Relaxed structures from a DFT study of Ru(PF3)3 adsorbed on Al-terminated RuAl(100)

They can include metastable forms and reference structures, such as a clean host or a free molecule. Learned potentials proposed many of the starting structures, and made any amorphous part.

A slab (Al72F9P3Ru55), relaxed in rev-vdW-DF2 with the first 72 atoms held:
139
Lattice="12.6974 0 0 0 12.6974 0 0 0 27.5" pbc="T T F"
Al 0 0 6
Al 4.233 0 6
Al 8.465 0 6
Al 2.116 2.116 6
Al 6.349 2.116 6
Al 10.581 2.116 6
Al 0 4.233 6
Al 4.233 4.233 6
Al 8.465 4.233 6
Al 2.116 6.349 6
Al 6.349 6.349 6
Al 10.581 6.349 6
Al 0 8.465 6
Al 4.233 8.465 6
Al 8.465 8.465 6
Al 2.116 10.581 6
Al 6.349 10.581 6
Al 10.581 10.581 6
Ru 2.116 0 7.496
Ru 6.349 0 7.496
Ru 10.581 0 7.496
Ru 0 2.116 7.496
Ru 4.233 2.116 7.496
Ru 8.465 2.116 7.496
Ru 2.116 4.233 7.496
Ru 6.349 4.233 7.496
Ru 10.581 4.233 7.496
Ru 0 6.349 7.496
Ru 4.233 6.349 7.496
Ru 8.465 6.349 7.496
Ru 2.116 8.465 7.496
Ru 6.349 8.465 7.496
Ru 10.581 8.465 7.496
Ru 0 10.581 7.496
Ru 4.233 10.581 7.496
Ru 8.465 10.581 7.496
Al 0 0 8.993
Al 4.233 0 8.993
Al 8.465 0 8.993
Al 2.116 2.116 8.993
Al 6.349 2.116 8.993
Al 10.581 2.116 8.993
Al 0 4.233 8.993
Al 4.233 4.233 8.993
Al 8.465 4.233 8.993
Al 2.116 6.349 8.993
Al 6.349 6.349 8.993
Al 10.581 6.349 8.993
Al 0 8.465 8.993
Al 4.233 8.465 8.993
Al 8.465 8.465 8.993
Al 2.116 10.581 8.993
Al 6.349 10.581 8.993
Al 10.581 10.581 8.993
Ru 2.116 0 10.489
Ru 6.349 0 10.489
Ru 10.581 0 10.489
Ru 0 2.116 10.489
Ru 4.233 2.116 10.489
Ru 8.465 2.116 10.489
Ru 2.116 4.233 10.489
Ru 6.349 4.233 10.489
Ru 10.581 4.233 10.489
Ru 0 6.349 10.489
Ru 4.233 6.349 10.489
Ru 8.465 6.349 10.489
Ru 2.116 8.465 10.489
Ru 6.349 8.465 10.489
Ru 10.581 8.465 10.489
Ru 0 10.581 10.489
Ru 4.233 10.581 10.489
Ru 8.465 10.581 10.489
Al 8.466 -0.001 11.969
Al 12.693 0.001 11.96
Al 2.115 2.121 11.96
Al 6.356 2.114 11.957
Al 10.573 2.112 11.956
Al 0.004 4.241 11.956
Al 4.229 4.24 11.957
Al 8.465 4.233 11.957
Al 2.117 6.348 11.969
Al 6.348 6.349 11.958
Al 10.58 6.349 11.957
Al 0.002 8.457 11.956
Al 4.23 8.46 11.959
Al 8.464 8.465 11.958
Al 2.118 10.574 11.96
Al 6.353 10.584 11.959
Al 10.573 10.585 11.957
Al 4.24 12.695 11.961
Ru 4.231 2.114 13.483
Ru 8.466 2.117 13.533
Ru 12.694 2.12 13.485
Ru 6.348 4.232 13.536
Ru 10.581 4.233 13.535
Ru -0.001 6.347 13.533
Ru 4.232 6.348 13.537
Ru 8.464 6.349 13.539
Ru 6.348 8.465 13.537
Ru 10.581 8.466 13.536
Ru 0.002 10.582 13.484
Ru 4.227 10.586 13.5
Ru 8.465 10.582 13.538
Ru 2.125 12.691 13.473
Ru 6.326 0.001 13.558
Ru 10.606 -0.001 13.562
Ru 2.117 4.208 13.562
Ru 2.115 8.487 13.556
Al 0.067 0.012 14.845
Al 8.466 0.001 14.778
Al 2.103 2.051 14.848
Al 6.328 2.113 14.774
Al 10.602 2.113 14.78
Al 0.003 4.212 14.78
Al 4.229 4.21 14.776
Al 8.464 4.228 14.781
Al 2.115 6.349 14.778
Al 6.344 6.349 14.784
Al 10.586 6.35 14.781
Al 0.004 8.485 14.775
Al 4.227 8.485 14.775
Al 8.465 8.469 14.784
Al 6.328 10.585 14.776
Al 10.604 10.585 14.778
Al 4.181 0.014 14.874
Al 2.101 10.634 14.871
Ru 2.134 12.687 16.627
F 3.929 2.731 17.556
F 3.368 9.687 17.6
F 12.026 11.02 17.599
F 5.063 11.341 17.621
P 3.454 11.295 17.704
P 2.619 1.814 17.765
P 0.286 12.305 17.768
F 11.802 0.684 17.91
F 1.59 3.03 17.948
F 2.867 1.604 19.321
F 3.395 11.33 19.287
F 0.48 12.107 19.333

A slab (Al72F9P3Ru55), relaxed in rev-vdW-DF2 with the first 72 atoms held:
139
Lattice="12.6974 0 0 0 12.6974 0 0 0 27.5" pbc="T T F"
Al 0 0 6
Al 4.233 0 6
Al 8.465 0 6
Al 2.116 2.116 6
Al 6.349 2.116 6
Al 10.581 2.116 6
Al 0 4.233 6
Al 4.233 4.233 6
Al 8.465 4.233 6
Al 2.116 6.349 6
Al 6.349 6.349 6
Al 10.581 6.349 6
Al 0 8.465 6
Al 4.233 8.465 6
Al 8.465 8.465 6
Al 2.116 10.581 6
Al 6.349 10.581 6
Al 10.581 10.581 6
Ru 2.116 0 7.496
Ru 6.349 0 7.496
Ru 10.581 0 7.496
Ru 0 2.116 7.496
Ru 4.233 2.116 7.496
Ru 8.465 2.116 7.496
Ru 2.116 4.233 7.496
Ru 6.349 4.233 7.496
Ru 10.581 4.233 7.496
Ru 0 6.349 7.496
Ru 4.233 6.349 7.496
Ru 8.465 6.349 7.496
Ru 2.116 8.465 7.496
Ru 6.349 8.465 7.496
Ru 10.581 8.465 7.496
Ru 0 10.581 7.496
Ru 4.233 10.581 7.496
Ru 8.465 10.581 7.496
Al 0 0 8.993
Al 4.233 0 8.993
Al 8.465 0 8.993
Al 2.116 2.116 8.993
Al 6.349 2.116 8.993
Al 10.581 2.116 8.993
Al 0 4.233 8.993
Al 4.233 4.233 8.993
Al 8.465 4.233 8.993
Al 2.116 6.349 8.993
Al 6.349 6.349 8.993
Al 10.581 6.349 8.993
Al 0 8.465 8.993
Al 4.233 8.465 8.993
Al 8.465 8.465 8.993
Al 2.116 10.581 8.993
Al 6.349 10.581 8.993
Al 10.581 10.581 8.993
Ru 2.116 0 10.489
Ru 6.349 0 10.489
Ru 10.581 0 10.489
Ru 0 2.116 10.489
Ru 4.233 2.116 10.489
Ru 8.465 2.116 10.489
Ru 2.116 4.233 10.489
Ru 6.349 4.233 10.489
Ru 10.581 4.233 10.489
Ru 0 6.349 10.489
Ru 4.233 6.349 10.489
Ru 8.465 6.349 10.489
Ru 2.116 8.465 10.489
Ru 6.349 8.465 10.489
Ru 10.581 8.465 10.489
Ru 0 10.581 10.489
Ru 4.233 10.581 10.489
Ru 8.465 10.581 10.489
Al 4.232 0 11.958
Al 2.121 2.119 11.959
Al 6.341 2.12 11.957
Al 10.584 2.109 11.961
Al 0.007 4.231 11.96
Al 4.233 4.232 11.969
Al 8.46 4.234 11.96
Al 2.124 6.346 11.956
Al 6.341 6.345 11.956
Al 10.58 6.353 11.96
Al 4.232 8.466 11.957
Al 8.469 8.473 11.956
Al 12.694 8.473 11.957
Al 2.116 10.582 11.958
Al 6.348 10.581 11.957
Al 10.582 10.581 11.969
Al 8.467 12.69 11.956
Al 12.695 12.693 11.959
Ru 2.116 0 13.537
Ru 6.349 0.001 13.536
Ru 4.233 2.117 13.537
Ru 8.467 2.118 13.483
Ru 12.692 2.122 13.5
Ru 10.588 4.224 13.473
Ru 4.234 6.349 13.533
Ru 12.696 6.347 13.485
Ru 8.461 6.352 13.484
Ru 2.115 8.465 13.536
Ru 6.349 8.465 13.535
Ru 0 10.581 13.538
Ru 4.232 10.582 13.539
Ru 8.464 10.58 13.533
Ru 10.58 0.022 13.557
Ru 2.094 4.234 13.556
Ru 6.373 4.232 13.562
Ru 10.582 8.44 13.562
Al 4.232 0.005 14.784
Al 8.469 0.02 14.774
Al 12.693 0.021 14.777
Al 2.096 2.121 14.775
Al 6.372 2.12 14.777
Al 4.233 4.234 14.778
Al 8.53 4.246 14.847
Al 2.096 6.345 14.775
Al 6.37 6.345 14.78
Al 10.569 6.282 14.845
Al 8.469 8.444 14.78
Al 12.694 8.442 14.777
Al 4.231 8.46 14.781
Al 2.112 10.582 14.784
Al 6.353 10.582 14.781
Al 10.58 10.58 14.778
Al 10.566 2.168 14.874
Al 12.644 4.248 14.872
Ru 10.591 4.216 16.627
F 11.936 1.277 17.611
F 7.821 2.461 17.56
F 0.882 2.982 17.614
F 12.286 7.006 17.592
P 11.972 2.886 17.706
P 8.761 3.755 17.767
P 10.992 6.061 17.766
F 9.928 7.254 17.91
F 7.563 4.805 17.952
F 11.922 2.932 19.289
F 8.97 3.503 19.322
F 11.193 5.867 19.331

A slab (Al72F9P3Ru55), relaxed in rev-vdW-DF2 with the first 72 atoms held:
139
Lattice="12.6974 0 0 0 12.6974 0 0 0 27.5" pbc="T T F"
Al 0 0 6
Al 4.233 0 6
Al 8.465 0 6
Al 2.116 2.116 6
Al 6.349 2.116 6
Al 10.581 2.116 6
Al 0 4.233 6
Al 4.233 4.233 6
Al 8.465 4.233 6
Al 2.116 6.349 6
Al 6.349 6.349 6
Al 10.581 6.349 6
Al 0 8.465 6
Al 4.233 8.465 6
Al 8.465 8.465 6
Al 2.116 10.581 6
Al 6.349 10.581 6
Al 10.581 10.581 6
Ru 2.116 0 7.496
Ru 6.349 0 7.496
Ru 10.581 0 7.496
Ru 0 2.116 7.496
Ru 4.233 2.116 7.496
Ru 8.465 2.116 7.496
Ru 2.116 4.233 7.496
Ru 6.349 4.233 7.496
Ru 10.581 4.233 7.496
Ru 0 6.349 7.496
Ru 4.233 6.349 7.496
Ru 8.465 6.349 7.496
Ru 2.116 8.465 7.496
Ru 6.349 8.465 7.496
Ru 10.581 8.465 7.496
Ru 0 10.581 7.496
Ru 4.233 10.581 7.496
Ru 8.465 10.581 7.496
Al 0 0 8.993
Al 4.233 0 8.993
Al 8.465 0 8.993
Al 2.116 2.116 8.993
Al 6.349 2.116 8.993
Al 10.581 2.116 8.993
Al 0 4.233 8.993
Al 4.233 4.233 8.993
Al 8.465 4.233 8.993
Al 2.116 6.349 8.993
Al 6.349 6.349 8.993
Al 10.581 6.349 8.993
Al 0 8.465 8.993
Al 4.233 8.465 8.993
Al 8.465 8.465 8.993
Al 2.116 10.581 8.993
Al 6.349 10.581 8.993
Al 10.581 10.581 8.993
Ru 2.116 0 10.489
Ru 6.349 0 10.489
Ru 10.581 0 10.489
Ru 0 2.116 10.489
Ru 4.233 2.116 10.489
Ru 8.465 2.116 10.489
Ru 2.116 4.233 10.489
Ru 6.349 4.233 10.489
Ru 10.581 4.233 10.489
Ru 0 6.349 10.489
Ru 4.233 6.349 10.489
Ru 8.465 6.349 10.489
Ru 2.116 8.465 10.489
Ru 6.349 8.465 10.489
Ru 10.581 8.465 10.489
Ru 0 10.581 10.489
Ru 4.233 10.581 10.489
Ru 8.465 10.581 10.489
Al 12.69 4.237 11.948
Al 8.461 0.002 11.973
Al 2.122 2.104 11.965
Al 6.357 2.111 11.959
Al 10.572 2.113 11.958
Al 4.238 4.236 11.952
Al 8.467 4.23 11.958
Al 6.353 6.347 11.953
Al 10.58 6.348 11.957
Al 2.114 6.359 11.95
Al 0 8.462 11.957
Al 4.236 8.467 11.968
Al 8.463 8.465 11.96
Al 2.122 10.587 11.969
Al 6.348 10.591 11.964
Al 10.58 10.587 11.962
Al -0.001 12.689 11.967
Al 4.226 12.684 11.979
Ru 0.003 2.108 13.475
Ru 4.235 2.111 13.493
Ru 8.465 2.116 13.54
Ru 2.115 4.238 13.496
Ru 6.351 4.231 13.534
Ru 10.583 4.229 13.545
Ru 8.466 6.346 13.532
Ru 4.236 6.366 13.51
Ru 12.695 6.355 13.525
Ru 2.142 8.472 13.515
Ru 6.334 8.465 13.521
Ru 10.576 8.464 13.539
Ru 0.013 10.572 13.498
Ru 4.224 10.553 13.528
Ru 8.465 10.584 13.531
Ru 2.109 12.684 13.503
Ru 6.307 0.003 13.57
Ru 10.61 0.005 13.57
Al 8.459 -0.001 14.778
Al 6.331 2.115 14.788
Al 10.601 2.114 14.79
Al 2.12 2.162 14.845
Al 0.018 4.222 14.754
Al 4.22 4.24 14.754
Al 8.464 4.229 14.787
Al 10.585 6.35 14.781
Al 2.125 6.354 14.759
Al 6.338 6.356 14.77
Al 0.027 8.484 14.768
Al 8.441 8.469 14.775
Al 6.324 10.577 14.782
Al 10.608 10.582 14.779
Al 2.123 10.549 14.912
Al 0.056 12.669 14.899
Al 4.13 12.675 14.913
Al 4.236 8.459 14.993
Ru 1.998 0.355 16.617
F 4.341 8.265 16.68
P 2.197 10.919 17.266
F 11.912 2.122 17.417
F 5.14 1.061 17.669
P 0.249 0.922 17.801
P 3.555 1.343 17.806
F 3.708 2.943 17.797
F 1.054 10.264 18.194
F 3.436 10.529 18.197
F 11.799 12.569 18.158
F 0.471 1.436 19.287
F 3.519 1.193 19.381

A slab (Al72F9P3Ru55), relaxed in rev-vdW-DF2 with the first 72 atoms held:
139
Lattice="12.6974 0 0 0 12.6974 0 0 0 27.5" pbc="T T F"
Al 0 0 6
Al 4.233 0 6
Al 8.465 0 6
Al 2.116 2.116 6
Al 6.349 2.116 6
Al 10.581 2.116 6
Al 0 4.233 6
Al 4.233 4.233 6
Al 8.465 4.233 6
Al 2.116 6.349 6
Al 6.349 6.349 6
Al 10.581 6.349 6
Al 0 8.465 6
Al 4.233 8.465 6
Al 8.465 8.465 6
Al 2.116 10.581 6
Al 6.349 10.581 6
Al 10.581 10.581 6
Ru 2.116 0 7.496
Ru 6.349 0 7.496
Ru 10.581 0 7.496
Ru 0 2.116 7.496
Ru 4.233 2.116 7.496
Ru 8.465 2.116 7.496
Ru 2.116 4.233 7.496
Ru 6.349 4.233 7.496
Ru 10.581 4.233 7.496
Ru 0 6.349 7.496
Ru 4.233 6.349 7.496
Ru 8.465 6.349 7.496
Ru 2.116 8.465 7.496
Ru 6.349 8.465 7.496
Ru 10.581 8.465 7.496
Ru 0 10.581 7.496
Ru 4.233 10.581 7.496
Ru 8.465 10.581 7.496
Al 0 0 8.993
Al 4.233 0 8.993
Al 8.465 0 8.993
Al 2.116 2.116 8.993
Al 6.349 2.116 8.993
Al 10.581 2.116 8.993
Al 0 4.233 8.993
Al 4.233 4.233 8.993
Al 8.465 4.233 8.993
Al 2.116 6.349 8.993
Al 6.349 6.349 8.993
Al 10.581 6.349 8.993
Al 0 8.465 8.993
Al 4.233 8.465 8.993
Al 8.465 8.465 8.993
Al 2.116 10.581 8.993
Al 6.349 10.581 8.993
Al 10.581 10.581 8.993
Ru 2.116 0 10.489
Ru 6.349 0 10.489
Ru 10.581 0 10.489
Ru 0 2.116 10.489
Ru 4.233 2.116 10.489
Ru 8.465 2.116 10.489
Ru 2.116 4.233 10.489
Ru 6.349 4.233 10.489
Ru 10.581 4.233 10.489
Ru 0 6.349 10.489
Ru 4.233 6.349 10.489
Ru 8.465 6.349 10.489
Ru 2.116 8.465 10.489
Ru 6.349 8.465 10.489
Ru 10.581 8.465 10.489
Ru 0 10.581 10.489
Ru 4.233 10.581 10.489
Ru 8.465 10.581 10.489
Al 0.004 0.001 11.96
Al 4.232 -0.001 11.969
Al 2.124 2.112 11.956
Al 6.341 2.114 11.956
Al 10.582 2.12 11.96
Al 4.233 4.233 11.957
Al 8.469 4.24 11.957
Al 12.693 4.241 11.956
Al 2.117 6.349 11.957
Al 6.349 6.349 11.958
Al 10.581 6.348 11.969
Al 4.233 8.465 11.958
Al 8.467 8.46 11.959
Al 12.695 8.457 11.956
Al 2.124 10.585 11.957
Al 6.344 10.584 11.959
Al 10.579 10.574 11.96
Al 8.457 12.695 11.961
Ru 0.003 2.12 13.485
Ru 4.231 2.117 13.533
Ru 8.466 2.114 13.484
Ru 2.116 4.233 13.535
Ru 6.35 4.232 13.536
Ru 0.001 6.347 13.533
Ru 4.233 6.349 13.539
Ru 8.465 6.348 13.537
Ru 2.116 8.466 13.536
Ru 6.349 8.465 13.537
Ru 4.232 10.582 13.538
Ru 8.47 10.586 13.5
Ru 12.695 10.583 13.484
Ru 10.573 12.69 13.473
Ru 2.091 -0.001 13.562
Ru 6.371 0.001 13.557
Ru 10.581 4.208 13.562
Ru 10.582 8.487 13.556
Al 4.232 0.002 14.778
Al 12.631 0.013 14.846
Al 2.095 2.113 14.78
Al 6.369 2.112 14.775
Al 10.594 2.05 14.847
Al 4.233 4.228 14.781
Al 8.468 4.21 14.777
Al 12.694 4.212 14.78
Al 2.112 6.35 14.781
Al 6.353 6.349 14.784
Al 10.583 6.348 14.778
Al 4.233 8.47 14.784
Al 8.47 8.485 14.775
Al 12.693 8.485 14.775
Al 2.093 10.585 14.777
Al 6.369 10.586 14.776
Al 8.517 0.015 14.873
Al 10.596 10.634 14.872
Ru 10.566 12.685 16.627
F 8.82 2.757 17.57
F 9.301 9.707 17.61
F 0.654 10.974 17.583
F 7.612 11.367 17.609
P 9.222 11.316 17.704
P 10.118 1.82 17.767
P 12.406 12.267 17.767
F 0.901 0.631 17.926
F 11.167 3.021 17.939
F 9.882 1.615 19.325
F 9.266 11.362 19.287
F 12.206 12.048 19.329
